Relaxed surfaces of Mg3Si2Se6 (P-31c)

Miller indices refer to the conventional cell with roughly a = 6.5 Å, c = 13.5 Å. A slab's termination, or an adsorbate's site, needn't be the most stable one. Unless it was free, the lattice is the bulk crystal's, which may come from another functional.

A (0001) slab (12 Mg, 24 Se and 8 Si atoms), relaxed in r2SCAN+rVV10 with the first 18 atoms held:
44
Lattice="6.5035 0 0 0 11.2643 0 0 0 27.9362" pbc="T T F"
Si 0 0 11.712
Si 3.252 5.632 11.712
Se 2.205 0.025 12.28
Se 5.379 1.897 12.28
Se 2.171 3.71 12.28
Se 5.457 5.657 12.28
Se 2.128 7.529 12.28
Se 5.423 9.342 12.28
Mg 3.252 1.877 13.968
Mg 0 7.51 13.968
Se 4.299 0.025 15.657
Se 1.124 1.897 15.657
Se 4.333 3.71 15.657
Se 1.047 5.657 15.657
Se 4.376 7.529 15.657
Se 1.081 9.342 15.657
Si 0 0 16.224
Si 3.252 5.632 16.224
Mg 3.257 9.381 7.776
Se 1.088 1.927 8.742
Se 4.329 0.074 8.841
Se 4.347 3.752 8.786
Se 1.031 5.624 8.779
Se 0.982 9.342 8.767
Se 4.362 7.476 8.88
Si 0.064 0.079 9.416
Si 3.171 5.548 9.428
Mg 3.188 1.998 10.44
Mg 6.466 3.758 10.452
Mg 0.061 7.399 10.504
Mg 3.276 9.383 10.798
Mg 6.479 3.751 17.139
Mg 3.19 1.767 17.432
Mg 0.063 7.63 17.496
Mg 3.289 9.39 17.484
Si 3.187 5.712 18.52
Si 0.081 11.181 18.508
Se 5.393 1.844 19.056
Se 5.427 5.706 19.095
Se 2.27 3.71 19.169
Se 2.164 7.559 19.194
Se 5.408 9.384 19.151
Se 2.221 11.256 19.158
Mg 6.498 3.749 20.161

A (0001) slab (6 Mg, 12 Se and 4 Si atoms), relaxed in r2SCAN+rVV10 with the first 10 atoms held:
22
Lattice="6.5035 0 0 -3.2517 5.6322 0 0 0 26.2476" pbc="T T F"
Mg 3.252 1.877 10.49
Mg 0 3.755 10.638
Si 0 0 11.712
Se 2.205 0.025 12.28
Se 5.379 1.897 12.28
Se 2.171 3.71 12.28
Mg 3.252 1.877 13.968
Se 4.299 0.025 15.657
Se 1.124 1.897 15.657
Se 4.333 3.71 15.657
Mg 0 3.755 7.33
Se 4.313 0.028 8.761
Se 1.119 1.883 8.761
Se 4.323 3.722 8.761
Si 0 0 9.41
Si 0 0 16.206
Mg 0 3.755 17.487
Mg 3.252 1.877 17.577
Si 0 0 18.536
Se -1.066 1.903 19.103
Se 2.137 3.757 19.103
Se -1.071 5.604 19.103

A (10-12) slab (18 Mg, 36 Se and 12 Si atoms), relaxed in r2SCAN+rVV10:
66
Lattice="6.5035 0 0 0 17.6716 0 0 0 28.1481" pbc="T T F"
Se 4.326 1.296 6.993
Se 1.227 10.318 7.08
Mg 6.293 2.267 8.377
Mg 3.218 11.233 8.431
Se 4.433 8.984 8.503
Se 1.061 17.653 8.58
Si 3.255 0.703 8.834
Si 0.083 9.611 8.853
Se 1.797 4.012 9.053
Se 5.329 12.988 9.12
Mg 6.274 15.333 9.412
Se 1.095 7.919 10.115
Se 4.319 16.819 10.174
Si 3.02 2.498 10.269
Si 6.481 11.386 10.304
Mg 0.165 5.374 10.634
Se 5.232 3.016 10.664
Se 2.166 11.894 10.763
Mg 3.357 9.115 10.992
Mg 6.447 0.516 11.241
Se 4.41 6.677 11.518
Se 1.115 15.597 11.563
Se 2.085 1.759 12.226
Se 5.374 10.618 12.172
Mg 0.019 8.178 12.58
Mg 3.237 16.93 12.614
Se 4.308 14.387 13.012
Se 1.062 5.568 13.056
Mg 3.291 11.872 13.26
Si 3.278 5.987 13.376
Si 0.006 14.817 13.387
Se 2.185 9.453 13.59
Se 5.35 0.636 13.695
Se 1.153 13.167 14.453
Se 4.318 4.35 14.558
Si 3.226 7.816 14.772
Si 6.498 16.657 14.761
Mg 3.213 1.931 14.889
Se 5.442 8.235 15.092
Se 2.195 17.088 15.136
Mg 3.266 14.544 15.534
Mg 6.484 5.625 15.568
Se 4.419 12.044 15.922
Se 1.129 3.185 15.976
Se 2.093 7.125 16.63
Se 5.389 15.877 16.585
Mg 0.056 13.287 16.907
Mg 3.147 4.688 17.156
Se 4.338 1.909 17.385
Mg 6.339 8.429 17.514
Se 1.271 10.787 17.484
Si 0.022 2.417 17.844
Si 3.484 11.304 17.879
Se 5.408 5.884 18.033
Se 2.185 14.656 17.975
Mg 0.23 16.142 18.736
Se 1.175 0.815 19.028
Se 4.706 9.791 19.095
Si 6.421 4.192 19.296
Si 3.249 13.1 19.314
Se 2.07 4.818 19.645
Se 5.443 13.821 19.568
Mg 3.285 2.57 19.717
Mg 0.211 11.536 19.771
Se 5.277 3.485 21.068
Se 2.178 12.506 21.155

A (10-11) slab (12 Mg, 24 Se and 8 Si atoms), relaxed in r2SCAN+rVV10:
44
Lattice="6.5035 0 0 3.2517 14.7351 0 0 0 24.388" pbc="T T F"
Se 4.393 3.273 7.062
Si 6.822 12.684 7.597
Se 8.77 13.866 7.583
Se 7.518 10.465 8.072
Mg 6.356 4.522 8.167
Se 1.869 6.373 8.299
Mg 3.184 11.79 8.884
Se 1.151 2.435 8.954
Si 3.361 3.112 9.014
Se 5.396 13.274 9.324
Mg 6.611 7.967 9.401
Se 4.371 9.524 9.735
Mg 6.426 0.256 9.901
Si 3.068 5.22 9.915
Se 5.277 5.816 10.2
Mg 6.526 11.169 10.474
Se 4.428 1.897 10.667
Se 8.626 12.791 11.166
Mg 6.518 3.449 11.42
Se 7.566 8.87 11.598
Si 3.276 9.37 11.737
Se 2.099 5.03 11.984
Se 1.153 1.094 12.404
Si 3.228 11.489 12.651
Se 5.441 11.989 12.79
Mg 3.237 2.674 12.968
Se 4.38 8.068 13.222
Se 5.327 4.227 13.721
Mg 6.481 9.69 13.914
Se 4.478 0.308 14.188
Si 6.688 0.904 14.473
Mg 3.33 5.868 14.487
Se 8.636 11.335 14.653
Mg 6.396 12.893 14.987
Se 7.611 7.585 15.064
Si 6.394 3.012 15.374
Se 2.1 3.689 15.434
Mg 3.319 9.069 15.504
Se 4.634 14.486 16.089
Mg 3.399 1.602 16.221
Se 5.489 10.394 16.316
Se 4.237 6.993 16.805
Si 6.185 8.175 16.791
Se 5.362 2.851 17.326
